Monoclinic NaGaBr3 from first principles

This crystal was modelled from RbGaCl3 (P-1; itself a constructed crystal) by replacing Cl by Br, then replacing Rb by Na.

Method
r2SCAN: meta-GGA DFT (our DFT code), gave the structure
HSE06: hybrid DFT (VASP), at the r2SCAN geometry
PBEsol: plane-wave DFT (our DFT code), relaxed for itself

Computing times, on virtual CPUs of a shared AMD EPYC server
Method | k-points | One run
r2SCAN (our DFT code) | 4×4×3 | 65 s on 1 CPU
PBEsol (our DFT code) | 4×4×3 | 33 s on 1 CPU
r2SCAN+D3(BJ) (GPAW) | 4×4×3 | not given
HSE06 (VASP) | 2×2×2 | not given
DD-r2SCANH (our DFT code) | 2×2×2 | 76 s on 1 CPU
One run is the wall time to compute the 10-atom cell from scratch, at fixed geometry with those k-points, plus any analysis of its bands, orbitals and charges, which differs between methods. One run of DD-r2SCANH (our DFT code) leaves out the run for its permittivity.

The cell's proportions changed by 27% as it relaxed. The formation energy's elemental references include the Br2 molecule.

Structure
The crystal is monoclinic (C2/m). Its primitive cell in extended XYZ format, in Å:
10
Lattice="7.3305 -1.5923 -0.5417 -2.2464 7.1634 -0.453 -1.2054 2.3285 6.8802" pbc="T T T"
Br -0.974 6.135 0.583
Br 4.852 1.764 5.303
Br 0.618 2.701 3.741
Br 3.26 5.199 2.145
Br 0.014 6.087 5.357
Br 3.865 1.813 0.529
Ga -1.081 4.322 4.136
Ga 4.96 3.577 1.75
Na 0.879 1.958 0.91
Na 3 5.942 4.975

Properties
Method | Band gap (eV) | Formation energy (eV/atom) | Volume per atom (Å³) | Harmonic-mean electron mass (m_e)
r2SCAN | 3.67 | −1.356 | 34.17 | 1.202
HSE06 | 4.28 | n/a | n/a | n/a
PBEsol | 3.17 | −1.203 | 34.21 | 1.140

In r2SCAN the gap is direct; the valence edge is mainly Br p; the conduction edge is mainly Ga s and Br p. The machine-learned potential PET-OMat-S disagrees on the volume per atom, giving 38.02 Å³. The hybrid DD-r2SCANH in our DFT code disagrees on the band gap, giving 5.93 eV. MS-PBEl in the program VASP has no result, as its relaxation didn't settle in 14 steps.

Stability
At 0 K, r2SCAN finds a vibration that is very soft or unstable.